Tetragonal Mg2CdZn2S5 from first principles

Mg2CdZn2S5 was derived from Mg2CdZn2Te5 (I-4m2; itself a constructed crystal) by replacing Te by S.

The geometry is from r2SCAN (our DFT code, 500 eV cutoff) under symmetry constraints. Single-point runs followed with the hybrid HSE06 (VASP).

Computing times, on virtual CPUs of a shared AMD EPYC server
Method | k-points | One run
r2SCAN (our DFT code) | 6×6×6 | 81 s on 1 CPU
OFR2 (VASP) | 6×6×6 | not given
HSE06 (VASP) | 4×4×4 | not given
One run is the wall time to compute the 10-atom cell from scratch, at fixed geometry with those k-points, plus any analysis of its bands, orbitals and charges, which differs between methods.

The formation energy's elemental references include the S8 molecule. For the thermal conductivity, force constants were fitted to randomly displaced supercells, with k-meshes of their own, for the phonons' Boltzmann equation with three-phonon, four-phonon and isotope scattering. The crystal is perfect, ordered and at its 0 K volume, and conduction and scattering by electrons are left out. With r2SCAN or PBEsol, half of about 90 measured crystals came within a fifth and nine in ten within a factor of 2, not counting the softest and most anharmonic, for which no value is given. A random alloy can conduct several times less than an ordered one, and tens of times less if its masses differ widely. A learned potential lacks long-range dipole forces, and is typically 10 to 25% from DFT.

{"space_group": "I-4m2 (No. 119)", "abc_angstrom": [3.943, 3.943, 28.173], "angles": [90, 90, 90], "sites": [["Mg", "4e", 0, 0, 0.1988], ["Zn", "4e", 0, 0, 0.3983], ["Cd", "2a", 0, 0, 0], ["S", "2c", 0, 0.5, 0.25], ["S", "4f", 0, 0.5, 0.0561], ["S", "4f", 0.5, 0, 0.1477]]}

Band gap (eV): r2SCAN gives 2.64, HSE06 gives 3.25
Formation energy (eV/atom): r2SCAN gives −1.215
Volume per atom (Å³): r2SCAN gives 21.90
Mean lattice thermal conductivity at 300 K (W/(m K)): r2SCAN gives 10.22

In r2SCAN the gap is direct; the valence edge is mainly S p; the conduction edge is mainly S s, Zn s and Cd s.

At 0 K, r2SCAN finds no imaginary vibration at the zone centre.